Relaxed point defects in Y4GaN3 (P63/mmc)

Each is one defect in a periodic cell, named by the atoms that it adds and removes. Nearby atoms may have rearranged, and its site needn't be the most stable one. Unless it was free, the lattice is the bulk crystal's, which may come from another functional.

O in place of one N atom (Ga14N41OY56), relaxed in r2SCAN:
112
Lattice="-8.709 -3.0169 0 6.9672 -6.0337 0 0 0 26.1745" pbc="T T T"
N -0.009 -6.048 0.007
N 3.501 -6.034 0.007
N 1.734 -3.002 0.007
O 0 0 0
Y -3.484 -4.022 1.342
Y -1.729 -7.014 1.408
Y 1.742 -7.035 1.39
Y -6.952 -4.046 1.408
Y 0.004 -4.025 1.39
Y 3.48 -4.025 1.39
Y -1.77 -1.007 1.408
N -1.724 -5.053 2.817
N -5.256 -5.031 2.817
N -3.471 -1.983 2.817
N -0.025 -8.051 2.871
N 1.742 -5.028 2.923
N 5.243 -5.047 2.871
N 0.007 -1.986 2.871
Y -3.489 -6.009 4.085
Y -5.201 -3.024 4.085
Y -1.76 -3.034 4.085
Y 0.007 -6.051 4.208
Y 3.494 -6.019 4.208
Y 1.724 -3.015 4.208
Y 0 0 4.232
Ga 1.865 -7.349 6.538
Ga -1.972 -6.765 6.536
Ga -6.615 -3.96 6.536
Ga -3.484 -4.022 6.536
Ga -0.33 -3.974 6.538
Ga 3.69 -3.761 6.538
Ga -1.864 -1.342 6.536
Y 0.002 -6.048 8.885
Y 3.494 -6.025 8.885
Y 1.729 -3.012 8.885
Y 0 0 8.856
Y -3.482 -6.012 9.001
Y -5.207 -3.029 9.001
Y -1.762 -3.027 9.001
N -0.019 -8.046 10.189
N -5.245 -5.041 10.247
N -1.721 -5.039 10.247
N 1.742 -5.028 10.157
N 5.236 -5.044 10.189
N -3.485 -1.988 10.247
N 0.009 -1.994 10.189
Y -1.729 -7.046 11.7
Y 1.746 -7.036 11.699
Y -6.979 -4.03 11.7
Y -3.484 -4.022 11.743
Y 0.001 -4.028 11.699
Y 3.479 -4.021 11.699
Y -1.743 -0.992 11.7
N -3.486 -6.034 13.094
N -0.001 -6.032 13.081
N 3.483 -6.036 13.081
N -5.224 -3.015 13.094
N -1.741 -3.019 13.094
N 1.744 -3.017 13.081
N 0 0 13.087
Y 1.742 -5.028 14.431
Y 0.001 -8.059 14.475
Y -5.221 -5.03 14.476
Y -1.743 -5.023 14.476
Y 5.237 -5.02 14.475
Y -3.488 -2.015 14.476
Y -0.013 -2.005 14.475
N 1.743 -7.063 15.928
N -0.021 -4.012 15.928
N 3.504 -4.01 15.928
N -1.751 -7.056 15.985
N -6.977 -4.006 15.985
N -3.484 -4.022 16.017
N -1.723 -1.005 15.985
Y 0.02 -6.024 17.174
Y 3.465 -6.022 17.174
Y 1.74 -3.039 17.174
Y -3.47 -6.039 17.289
Y -5.236 -3.026 17.289
Y -1.744 -3.003 17.289
Y 0 0 17.319
Ga 0.122 -7.708 19.638
Ga -5.432 -5.29 19.636
Ga -1.412 -5.076 19.636
Ga 4.873 -5.091 19.638
Ga 1.742 -5.028 19.639
Ga 0.231 -2.285 19.638
Ga -3.607 -1.701 19.636
Y 0 0 21.943
Y -3.465 -6.036 21.966
Y -5.236 -3.032 21.966
Y -1.749 -3 21.966
Y 0.019 -6.016 22.089
Y 3.459 -6.026 22.089
Y 1.748 -3.042 22.089
N -1.749 -7.064 23.304
N -6.985 -4.004 23.304
N -3.484 -4.022 23.251
N -1.717 -1 23.304
N 1.729 -7.067 23.358
N -0.018 -3.997 23.358
N 3.514 -4.02 23.358
Y 0.028 -8.044 24.766
Y -5.222 -5.026 24.785
Y -1.746 -5.026 24.785
Y 1.742 -5.028 24.832
Y 5.21 -5.004 24.766
Y -3.483 -2.016 24.785
Y -0.013 -2.036 24.766
N -3.475 -6.049 26.167
N -5.243 -3.016 26.167
N -1.733 -3.002 26.167

One interstitial He atom (Ga8HeN24Y32), relaxed in r2SCAN with the lattice free:
65
Lattice="6.9832 -0.0001 0.0002 3.4916 -6.0407 0.0006 -0.0005 0.0022 -26.1271" pbc="T T T"
Y 3.499 -4.028 -24.78
Y 6.968 -4.02 -24.78
Y 1.75 -0.986 -24.787
Y 5.236 -0.999 -24.766
N 8.741 -5.059 -23.297
N 5.237 -5.026 -23.252
N 3.512 -1.978 -23.298
N 6.946 -2.002 -23.298
Y 1.743 -3.012 -22.108
Y 7.013 -6.013 -21.977
Y 5.204 -2.995 -21.974
Y 6.984 -0.027 -21.983
He 5.227 -5.031 -20.666
Ga 2.931 -4.104 -19.577
Ga 7.194 -3.521 -19.577
Ga 2.077 -1.44 -19.577
Ga 5.245 -0.987 -19.607
Y 7.012 -6.005 -17.232
Y 5.2 -2.999 -17.236
Y 6.992 -0.029 -17.229
Y 1.745 -3.012 -17.059
N 5.238 -5.026 -15.979
N 8.743 -5.052 -15.901
N 3.507 -1.981 -15.901
N 6.952 -2.005 -15.9
Y 3.5 -4.028 -14.417
Y 6.97 -4.02 -14.417
Y 1.751 -0.986 -14.411
Y 5.237 -0.999 -14.438
N 1.746 -3.019 -13.058
N 5.238 -3.026 -13.051
N 3.498 -6.023 -13.046
N 6.976 -6.024 -13.046
Y 5.238 -5.016 -11.666
Y 8.728 -5.016 -11.674
Y 3.493 -2.014 -11.656
Y 6.982 -2.013 -11.656
N 3.491 -3.993 -10.152
N 6.985 -3.994 -10.152
N 1.746 -1.021 -10.211
N 5.237 -1.021 -10.215
Y 3.49 -6.029 -8.964
Y 6.985 -6.03 -8.964
Y 1.746 -2.995 -8.828
Y 5.237 -2.999 -8.827
Ga 5.238 -5.468 -6.534
Ga 8.729 -5.448 -6.535
Ga 3.508 -1.701 -6.536
Ga 6.967 -1.698 -6.536
Y 1.746 -2.998 -4.256
Y 5.237 -3.001 -4.251
Y 3.489 -6.032 -4.11
Y 6.985 -6.033 -4.11
N 3.488 -3.996 -2.919
N 6.985 -3.995 -2.919
N 1.746 -1.024 -2.861
N 5.237 -1.024 -2.854
Y 5.237 -5.018 -1.41
Y 8.728 -5.017 -1.4
Y 3.491 -2.016 -1.42
Y 6.983 -2.016 -1.42
N 3.498 -6.022 -0.028
N 6.974 -6.027 -0.028
N 5.239 -3.031 -0.024
N 8.728 -3.022 -0.013

One Ga vacancy (Ga13N42Y56), relaxed in r2SCAN:
111
Lattice="-8.709 -3.0169 0 6.9672 -6.0337 0 0 0 26.1745" pbc="T T T"
N -3.485 -6.038 0.032
N -0.003 -6.03 0.032
N 3.484 -6.026 0.027
N -8.705 -3.016 0.032
N -5.232 -3.021 0.027
N -1.735 -3.021 0.027
N 1.742 -3.017 0.022
Y 1.744 -7.029 1.396
Y -6.978 -4.017 1.387
Y -3.494 -4.026 1.396
Y 0.001 -4.035 1.387
Y 3.494 -4.016 1.387
Y -1.734 -1.012 1.396
Y -1.742 -7.039 1.468
N 1.71 -5.051 2.888
N -5.19 -5.045 2.888
N -3.484 -2.011 2.855
N -0.003 -1.972 2.888
N -0.036 -8.024 2.968
N -1.742 -5.07 2.968
N 5.262 -5.008 2.968
Y 3.5 -6.043 4.144
Y -5.226 -2.997 4.144
Y -1.758 -3.027 4.144
Y 1.742 -3.017 4.103
Y -3.549 -6 4.242
Y 0.061 -5.994 4.242
Y 0.004 -0.073 4.242
Ga 1.972 -7.122 6.544
Ga -6.625 -4.274 6.544
Ga 3.094 -4.193 6.544
Ga -3.527 -3.782 6.544
Ga 0.047 -3.6 6.544
Ga -1.929 -1.164 6.544
Y -3.549 -6 8.846
Y 0.061 -5.994 8.846
Y 0.004 -0.073 8.846
Y 3.5 -6.043 8.943
Y -5.226 -2.997 8.943
Y -1.758 -3.027 8.943
Y 1.742 -3.017 8.984
N -0.036 -8.024 10.12
N -1.742 -5.07 10.12
N 5.262 -5.008 10.12
N 1.71 -5.051 10.199
N -5.19 -5.045 10.199
N -3.484 -2.011 10.232
N -0.003 -1.972 10.199
Y -1.742 -7.039 11.619
Y 1.744 -7.029 11.692
Y -6.978 -4.017 11.7
Y -3.494 -4.026 11.692
Y 0.001 -4.035 11.7
Y 3.494 -4.016 11.7
Y -1.734 -1.012 11.692
N -3.485 -6.038 13.056
N -0.003 -6.03 13.056
N 3.484 -6.026 13.061
N -8.705 -3.016 13.056
N -5.232 -3.021 13.061
N -1.735 -3.021 13.061
N 1.742 -3.017 13.065
Y 0.001 -8.036 14.426
Y -1.75 -5.032 14.426
Y 5.232 -5.033 14.426
Y -5.238 -5.024 14.469
Y 1.752 -5.019 14.469
Y -3.484 -2.011 14.455
Y 0.003 -2.024 14.469
N -1.742 -7.039 15.893
N 1.754 -7.035 15.927
N -3.493 -4.014 15.927
N -1.744 -1.018 15.927
N -6.96 -4.049 15.978
N 0.02 -4.003 15.978
N 3.457 -4.015 15.978
Y -1.745 -9.041 17.18
Y -3.474 -6.036 17.18
Y -0.007 -6.041 17.18
Y 3.514 -6.041 17.237
Y -5.235 -2.987 17.237
Y -1.763 -3.04 17.237
Y 1.742 -3.017 17.332
Ga -0.188 -7.935 19.631
Ga 1.69 -5.483 19.631
Ga -1.743 -5.246 19.631
Ga 5.415 -4.92 19.631
Ga -4.806 -4.845 19.631
Ga -3.484 -2.011 19.631
Ga -0.368 -1.74 19.631
Y 1.742 -3.017 21.93
Y 3.514 -6.041 22.025
Y -5.235 -2.987 22.025
Y -1.763 -3.04 22.025
Y -1.745 -9.041 22.082
Y -3.474 -6.036 22.082
Y -0.007 -6.041 22.082
N 1.754 -7.035 23.335
N -6.96 -4.049 23.284
N -3.493 -4.014 23.335
N 0.02 -4.003 23.284
N 3.457 -4.015 23.284
N -1.744 -1.018 23.335
N -1.742 -7.039 23.369
Y 0.001 -8.036 24.836
Y -5.238 -5.024 24.793
Y -1.75 -5.032 24.836
Y 1.752 -5.019 24.793
Y 5.232 -5.033 24.836
Y -3.484 -2.011 24.807
Y 0.003 -2.024 24.793
